Relaxed structures: P63/mmc BN(0001) on P-3m1 CaMg2Sb2(0001)

13 cells of BN(0001) on 4 of CaMg2Sb2(0001), with [52-70] along [11-20]; the film is strained by +3.1% and +3.1% in the plane and +0.4% along its normal. The learned potential PET-MAD placed the film on the substrate, for up to three pairs of terminations. DFT then relaxed up to 6 Å on each side of the interface, with the rest of the substrate held and the rest of the film rigid, and the same atoms of each slab alone.

The interface (78 B, 12 Ca, 24 Mg, 78 N and 24 Sb atoms), relaxed in r2SCAN+rVV10:
216
Lattice="9.3036 0 0 -4.6518 8.0572 0 0 0 53.76" pbc="T T F"
Mg 2.323 1.347 6.82
Mg 6.975 1.347 6.82
Mg -0.003 5.376 6.82
Mg 4.649 5.376 6.82
Sb -0.001 2.689 7.414
Sb 4.651 2.689 7.414
Sb -2.327 6.717 7.414
Sb 2.325 6.717 7.414
Ca 0.004 0.002 9.371
Ca 4.655 0.002 9.371
Ca -2.322 4.031 9.371
Ca 2.33 4.031 9.371
Sb 2.326 1.343 11.197
Sb 6.978 1.343 11.197
Sb 0 5.371 11.197
Sb 4.652 5.371 11.197
Mg 0 2.686 12.125
Mg 4.652 2.686 12.125
Mg -2.326 6.714 12.125
Mg 2.326 6.714 12.125
Mg 2.326 1.343 14.103
Mg 6.978 1.343 14.103
Mg 0 5.371 14.103
Mg 4.652 5.371 14.103
Sb 0 2.686 15.03
Sb 4.652 2.686 15.03
Sb -2.326 6.714 15.03
Sb 2.326 6.714 15.03
Ca 0 0 16.883
Ca 4.652 0 16.883
Ca -2.326 4.029 16.883
Ca 2.326 4.029 16.883
Sb 2.326 1.343 18.735
Sb 6.978 1.343 18.735
Sb 0 5.371 18.735
Sb 4.652 5.371 18.735
Mg 0 2.686 19.663
Mg 4.652 2.686 19.663
Mg -2.326 6.714 19.663
Mg 2.326 6.714 19.663
Mg 2.326 1.343 21.641
Mg 6.978 1.343 21.641
Mg 0 5.371 21.641
Mg 4.652 5.371 21.641
Sb 0 2.685 22.568
Sb 4.652 2.686 22.562
Sb -2.327 6.714 22.569
Sb 2.326 6.715 22.567
Ca 4.652 0.01 24.398
Ca 9.302 0.001 24.4
Ca 2.336 4.025 24.398
Ca 6.968 4.021 24.399
Sb 6.96 1.337 26.348
Sb 2.335 1.36 26.342
Sb -0.002 5.364 26.312
Sb 4.66 5.37 26.346
Mg -0.012 2.678 26.942
Mg -2.315 6.726 26.932
Mg 2.324 6.702 26.945
Mg 4.655 2.695 27.041
N 4.728 2.789 30.145
B 0.08 0.103 30.205
N 4.016 0.308 30.213
B 2.586 0.727 30.21
B 5.09 1.336 30.205
N -0.281 1.55 30.204
B 7.588 1.963 30.21
B 0.798 2.581 30.241
B 3.29 3.206 30.213
N 7.234 3.41 30.212
B 5.806 3.829 30.2
N 0.431 4.026 30.225
B -0.999 4.444 30.212
N 2.936 4.65 30.217
B 1.506 5.059 30.215
N 5.444 5.269 30.248
B 4.014 5.68 30.21
N -1.355 5.891 30.219
B -2.788 6.3 30.239
N 1.153 6.508 30.214
B -0.279 6.921 30.21
N 3.657 7.129 30.212
B 2.226 7.543 30.236
N -3.14 7.748 30.212
N 6.518 0.929 30.252
N 2.227 2.17 30.251
N 0.071 0.104 33.482
B 4.007 0.311 33.483
N 2.575 0.723 33.484
B 6.512 0.929 33.481
N 5.082 1.343 33.482
B -0.287 1.549 33.483
N 7.585 1.962 33.484
B 2.217 2.169 33.48
N 0.785 2.582 33.483
B 4.722 2.788 33.483
N 3.292 3.201 33.48
B 7.227 3.409 33.483
N 5.794 3.822 33.483
B 0.43 4.028 33.483
N -1.001 4.443 33.482
B 2.934 4.649 33.482
N 1.502 5.062 33.484
B 5.438 5.268 33.481
N 4.008 5.683 33.484
B -1.361 5.889 33.483
N -2.793 6.301 33.481
B 1.145 6.507 33.484
N -0.285 6.921 33.484
B 3.647 7.129 33.484
N 2.216 7.541 33.482
B -3.15 7.747 33.483
B 0.073 0.108 36.739
N 4.009 0.315 36.739
B 2.578 0.728 36.739
N 6.514 0.934 36.739
B 5.083 1.347 36.739
N -0.285 1.554 36.739
B 7.588 1.967 36.739
N 2.22 2.174 36.739
B 0.789 2.587 36.739
N 4.725 2.794 36.739
B 3.294 3.207 36.739
N 7.23 3.413 36.739
B 5.799 3.827 36.739
N 0.431 4.033 36.739
B -1 4.446 36.739
N 2.936 4.653 36.739
B 1.505 5.066 36.739
N 5.441 5.273 36.739
B 4.009 5.686 36.739
N -1.358 5.893 36.739
B -2.789 6.306 36.739
N 1.147 6.512 36.739
B -0.284 6.926 36.739
N 3.652 7.132 36.739
B 2.22 7.545 36.739
N -3.147 7.752 36.739
N 0.073 0.108 39.987
B 4.009 0.315 39.987
N 2.578 0.728 39.987
B 6.514 0.934 39.987
N 5.083 1.347 39.987
B -0.285 1.554 39.987
N 7.588 1.967 39.987
B 2.22 2.174 39.987
N 0.789 2.587 39.987
B 4.725 2.794 39.987
N 3.294 3.207 39.987
B 7.23 3.413 39.987
N 5.799 3.827 39.987
B 0.431 4.033 39.987
N -1 4.446 39.987
B 2.936 4.653 39.987
N 1.505 5.066 39.987
B 5.441 5.273 39.987
N 4.009 5.686 39.987
B -1.358 5.893 39.987
N -2.789 6.306 39.987
B 1.147 6.512 39.987
N -0.284 6.926 39.987
B 3.652 7.132 39.987
N 2.22 7.545 39.987
B -3.147 7.752 39.987
B 0.078 0.105 43.39
N 4.014 0.311 43.389
B 2.583 0.725 43.39
N 6.519 0.931 43.389
B 5.088 1.345 43.39
N -0.28 1.551 43.389
B 7.592 1.964 43.39
N 2.224 2.171 43.389
B 0.794 2.584 43.39
N 4.729 2.79 43.389
B 3.298 3.204 43.39
N 7.234 3.41 43.389
B 5.803 3.824 43.39
N 0.435 4.03 43.389
B -0.996 4.443 43.39
N 2.94 4.65 43.389
B 1.509 5.063 43.39
N 5.445 5.269 43.389
B 4.014 5.683 43.39
N -1.354 5.889 43.389
B -2.785 6.303 43.39
N 1.151 6.509 43.389
B -0.28 6.923 43.39
N 3.656 7.129 43.389
B 2.225 7.542 43.39
N -3.143 7.748 43.389
N 0.077 0.12 46.776
B 4.013 0.327 46.774
N 2.582 0.74 46.776
B 6.518 0.947 46.774
N 5.087 1.359 46.776
B -0.281 1.566 46.774
N 7.592 1.979 46.776
B 2.224 2.186 46.774
N 0.793 2.599 46.776
B 4.729 2.806 46.774
N 3.298 3.219 46.776
B 7.234 3.426 46.774
N 5.802 3.839 46.776
B 0.435 4.045 46.774
N -0.996 4.458 46.776
B 2.94 4.665 46.774
N 1.508 5.078 46.776
B 5.445 5.285 46.774
N 4.013 5.698 46.776
B -1.354 5.905 46.774
N -2.785 6.318 46.776
B 1.151 6.525 46.774
N -0.281 6.938 46.776
B 3.655 7.144 46.774
N 2.224 7.557 46.776
B -3.143 7.764 46.774

The strained slab of P63/mmc BN(0001) alone (78 B and 78 N atoms), relaxed in r2SCAN+rVV10:
156
Lattice="9.3036 0 0 -4.6518 8.0572 0 0 0 30.24" pbc="T T F"
B 0.103 0.143 6.709
N 4.039 0.349 6.706
B 2.608 0.762 6.709
N 6.543 0.969 6.706
B 5.112 1.382 6.709
N -0.256 1.589 6.706
B 7.617 2.002 6.709
N 2.249 2.208 6.706
B 0.818 2.622 6.709
N 4.754 2.828 6.706
B 3.323 3.241 6.709
N 7.259 3.448 6.706
B 5.828 3.861 6.709
N 0.461 4.068 6.706
B -0.97 4.481 6.709
N 2.965 4.688 6.706
B 1.534 5.101 6.709
N 5.47 5.307 6.706
B 4.039 5.721 6.709
N -1.329 5.927 6.706
B -2.76 6.34 6.709
N 1.176 6.547 6.706
B -0.255 6.96 6.709
N 3.681 7.167 6.706
B 2.25 7.58 6.709
N -3.118 7.786 6.706
N 0.09 0.136 10.093
B 4.027 0.342 10.093
N 2.595 0.756 10.093
B 6.532 0.962 10.093
N 5.099 1.375 10.093
B -0.268 1.582 10.093
N 7.604 1.995 10.093
B 2.237 2.201 10.093
N 0.805 2.615 10.093
B 4.742 2.821 10.093
N 3.31 3.234 10.093
B 7.247 3.441 10.093
N 5.815 3.854 10.093
B 0.448 4.061 10.093
N -0.984 4.474 10.093
B 2.953 4.681 10.093
N 1.521 5.094 10.093
B 5.458 5.3 10.093
N 4.026 5.714 10.093
B -1.341 5.92 10.093
N -2.773 6.333 10.093
B 1.164 6.54 10.093
N -0.268 6.953 10.093
B 3.669 7.16 10.093
N 2.237 7.573 10.093
B -3.13 7.779 10.093
B 0.089 0.14 13.497
N 4.026 0.347 13.497
B 2.594 0.76 13.497
N 6.53 0.966 13.497
B 5.099 1.38 13.497
N -0.268 1.586 13.497
B 7.604 1.999 13.497
N 2.236 2.206 13.497
B 0.805 2.619 13.497
N 4.741 2.826 13.497
B 3.31 3.239 13.497
N 7.246 3.446 13.497
B 5.815 3.859 13.497
N 0.447 4.065 13.497
B -0.984 4.479 13.497
N 2.952 4.685 13.497
B 1.521 5.098 13.497
N 5.457 5.305 13.497
B 4.026 5.718 13.497
N -1.342 5.925 13.497
B -2.773 6.338 13.497
N 1.163 6.545 13.497
B -0.268 6.958 13.497
N 3.668 7.164 13.497
B 2.236 7.577 13.497
N -3.131 7.784 13.497
N 0.089 0.14 16.745
B 4.026 0.347 16.745
N 2.594 0.76 16.745
B 6.53 0.966 16.745
N 5.099 1.38 16.745
B -0.268 1.586 16.745
N 7.604 1.999 16.745
B 2.236 2.206 16.745
N 0.805 2.619 16.745
B 4.741 2.826 16.745
N 3.31 3.239 16.745
B 7.246 3.446 16.745
N 5.815 3.859 16.745
B 0.447 4.065 16.745
N -0.984 4.479 16.745
B 2.952 4.685 16.745
N 1.521 5.098 16.745
B 5.457 5.305 16.745
N 4.026 5.718 16.745
B -1.342 5.925 16.745
N -2.773 6.338 16.745
B 1.163 6.545 16.745
N -0.268 6.958 16.745
B 3.668 7.164 16.745
N 2.236 7.577 16.745
B -3.131 7.784 16.745
B 0.094 0.137 20.147
N 4.03 0.343 20.147
B 2.599 0.757 20.147
N 6.535 0.963 20.147
B 5.104 1.377 20.147
N -0.264 1.583 20.147
B 7.609 1.996 20.147
N 2.241 2.203 20.147
B 0.81 2.616 20.147
N 4.746 2.822 20.147
B 3.314 3.236 20.147
N 7.25 3.442 20.147
B 5.819 3.856 20.147
N 0.452 4.062 20.147
B -0.98 4.476 20.147
N 2.956 4.682 20.147
B 1.525 5.095 20.147
N 5.461 5.301 20.147
B 4.03 5.715 20.147
N -1.338 5.921 20.147
B -2.769 6.335 20.147
N 1.167 6.541 20.147
B -0.264 6.955 20.147
N 3.672 7.161 20.147
B 2.241 7.574 20.147
N -3.127 7.781 20.147
N 0.093 0.152 23.534
B 4.029 0.359 23.532
N 2.598 0.772 23.534
B 6.534 0.979 23.532
N 5.103 1.391 23.534
B -0.265 1.599 23.532
N 7.608 2.011 23.534
B 2.24 2.218 23.532
N 0.809 2.631 23.534
B 4.745 2.838 23.532
N 3.314 3.251 23.534
B 7.25 3.458 23.532
N 5.819 3.871 23.534
B 0.451 4.078 23.532
N -0.98 4.49 23.534
B 2.956 4.697 23.532
N 1.525 5.11 23.534
B 5.461 5.317 23.532
N 4.029 5.73 23.534
B -1.338 5.937 23.532
N -2.769 6.35 23.534
B 1.167 6.557 23.532
N -0.265 6.97 23.534
B 3.672 7.176 23.532
N 2.24 7.589 23.534
B -3.127 7.796 23.532
